Relaxed structures: F-43m GaAs(110) on R-3m KYS2(10-14)

3 cells of GaAs(110) on 2 of KYS2(10-14), with [1-10] along [1-210]; the film is strained by +1.8% and +0.8% in the plane and −0.7% along its normal. The learned potential PET-MAD placed the film on the substrate, for up to three pairs of terminations. DFT then relaxed up to 6 Å on each side of the interface, with the rest of the substrate held and the rest of the film rigid, and the same atoms of each slab alone.

The interface (36 As, 36 Ga, 14 K, 28 S and 14 Y atoms), relaxed in r2SCAN+rVV10:
128
Lattice="4.0265 0 0 0 17.263 0 0 0 56" pbc="T T F"
S 2.016 8.435 6.646
S 2.016 17.067 6.646
K 0.005 5.948 6.651
K 0.005 14.58 6.651
Y 0 1.541 7.029
S 2.015 3.459 6.997
Y 0 10.172 7.029
S 2.015 12.09 6.997
S 0.001 1.663 9.674
Y 2.013 3.578 9.746
K 2.015 7.832 9.746
S 0.001 10.295 9.674
Y 2.013 12.21 9.746
K 2.015 16.463 9.746
S 4.026 5.428 9.925
S 4.026 14.059 9.925
S 2.013 3.556 12.522
S 2.013 12.188 12.522
K 0 1.118 12.701
Y 0 5.434 12.701
K 0 9.75 12.701
Y 0 14.065 12.701
S 2.013 7.311 12.88
S 2.013 15.943 12.88
S 0 5.435 15.46
S 0 14.066 15.46
K 2.013 2.996 15.639
Y 2.013 7.312 15.639
K 2.013 11.628 15.639
Y 2.013 15.944 15.639
S 0 0.558 15.818
S 0 9.19 15.818
S 2.013 7.313 18.398
S 2.013 15.944 18.398
Y 0 0.559 18.577
K 0 4.875 18.577
Y 0 9.191 18.577
K 0 13.506 18.577
S 2.013 2.437 18.756
S 2.013 11.068 18.756
S 4.025 9.173 21.286
S 0.002 0.549 21.355
Y 2.019 2.454 21.544
Y 2.011 11.01 21.472
K 2.016 15.319 21.508
K 2.014 6.841 21.601
S 0.004 4.334 21.738
S 4.024 12.951 21.778
S 2.004 10.76 24.091
S 2.026 2.467 24.326
K 0.119 17.118 24.358
Y 0.007 4.327 24.474
Y 4.017 12.517 24.491
S 2.011 6.297 24.744
K 4.021 8.675 25.025
S 2.002 14.2 25.342
Ga 2 6.358 27.243
As 4.009 11.386 27.198
Ga 1.996 12.816 27.34
As 4.013 5.023 27.353
As 3.969 16.962 27.364
Ga 1.956 0.897 27.92
As 1.996 8.316 28.986
Ga 4.009 9.816 29.099
As 1.983 14.181 29.354
Ga 3.995 15.561 29.369
As 1.985 2.649 29.519
Ga 4 4.011 29.505
Ga 1.987 7.011 31.177
As 4.001 11.173 31.219
As 3.999 5.578 31.338
Ga 1.987 12.632 31.273
As 4.001 16.987 31.347
Ga 1.988 1.101 31.393
As 1.986 2.611 33.276
Ga 3.999 4.04 33.276
As 1.986 8.365 33.276
Ga 3.999 9.794 33.276
As 1.986 14.119 33.276
Ga 3.999 15.549 33.276
Ga 1.986 1.163 35.261
As 4 5.488 35.26
Ga 1.986 6.917 35.261
As 4 11.242 35.26
Ga 1.986 12.671 35.261
As 4 16.996 35.26
As 1.986 2.611 37.245
Ga 3.999 4.04 37.245
As 1.986 8.365 37.245
Ga 3.999 9.794 37.245
As 1.986 14.119 37.245
Ga 3.999 15.549 37.245
Ga 1.986 1.163 39.229
As 4 5.488 39.229
Ga 1.986 6.917 39.229
As 4 11.242 39.229
Ga 1.986 12.671 39.229
As 4 16.996 39.229
As 1.986 2.611 41.213
Ga 3.999 4.04 41.213
As 1.986 8.365 41.213
Ga 3.999 9.794 41.213
As 1.986 14.119 41.213
Ga 3.999 15.549 41.213
Ga 1.986 1.163 43.197
As 4 5.488 43.197
Ga 1.986 6.917 43.197
As 4 11.242 43.197
Ga 1.986 12.671 43.197
As 4 16.996 43.197
As 1.988 2.588 45.194
Ga 4.001 4.028 45.167
As 1.988 8.343 45.194
Ga 4.001 9.782 45.167
As 1.988 14.097 45.194
Ga 4.001 15.537 45.167
Ga 1.992 1.175 47.243
As 4.004 5.501 47.153
Ga 1.992 6.929 47.243
As 4.004 11.255 47.153
Ga 1.992 12.683 47.243
As 4.004 17.009 47.153
Ga 3.998 3.635 48.702
Ga 3.998 9.389 48.702
Ga 3.998 15.144 48.702
As 1.986 2.444 49.366
As 1.986 8.199 49.366
As 1.986 13.953 49.366

The strained slab of F-43m GaAs(110) alone (36 As and 36 Ga atoms), relaxed in r2SCAN+rVV10:
72
Lattice="4.0265 0 0 0 17.263 0 0 0 35.84" pbc="T T F"
As 3.993 5.315 6.792
As 3.994 11.068 6.792
As 3.993 16.824 6.794
Ga 1.98 0.755 7.453
Ga 1.98 6.509 7.453
Ga 1.981 12.263 7.454
Ga 4 4.048 8.916
Ga 4.001 9.801 8.916
Ga 4 15.556 8.916
As 1.985 2.619 9.002
As 1.986 8.372 9.002
As 1.986 14.127 9.003
Ga 1.988 1.147 10.989
As 4.001 5.462 10.962
Ga 1.989 6.902 10.989
As 4.001 11.216 10.962
Ga 1.989 12.656 10.989
As 4.001 16.97 10.962
As 1.988 2.606 12.959
Ga 4.001 4.036 12.959
As 1.988 8.361 12.959
Ga 4.001 9.79 12.959
As 1.988 14.115 12.959
Ga 4.001 15.544 12.959
Ga 1.988 1.159 14.943
As 4.002 5.484 14.943
Ga 1.988 6.913 14.943
As 4.002 11.238 14.943
Ga 1.988 12.667 14.943
As 4.002 16.992 14.943
As 1.988 2.606 16.927
Ga 4.001 4.036 16.927
As 1.988 8.361 16.927
Ga 4.001 9.79 16.927
As 1.988 14.115 16.927
Ga 4.001 15.544 16.927
Ga 1.988 1.159 18.911
As 4.002 5.484 18.911
Ga 1.988 6.913 18.911
As 4.002 11.238 18.911
Ga 1.988 12.667 18.911
As 4.002 16.992 18.911
As 1.988 2.606 20.895
Ga 4.001 4.036 20.895
As 1.988 8.361 20.895
Ga 4.001 9.79 20.895
As 1.988 14.115 20.895
Ga 4.001 15.544 20.895
Ga 1.988 1.159 22.879
As 4.002 5.484 22.879
Ga 1.988 6.913 22.879
As 4.002 11.238 22.879
Ga 1.988 12.667 22.879
As 4.002 16.992 22.879
Ga 4.003 4.024 24.849
Ga 4.003 9.778 24.849
Ga 4.003 15.532 24.849
As 1.99 2.584 24.877
As 1.99 8.339 24.877
As 1.99 14.093 24.877
As 4.005 5.497 26.835
As 4.005 11.251 26.835
As 4.005 17.005 26.835
Ga 1.993 1.171 26.925
Ga 1.993 6.925 26.925
Ga 1.993 12.679 26.925
Ga 4 3.631 28.384
Ga 4 9.385 28.384
Ga 4 15.139 28.384
As 1.988 2.44 29.048
As 1.988 8.194 29.048
As 1.988 13.949 29.048
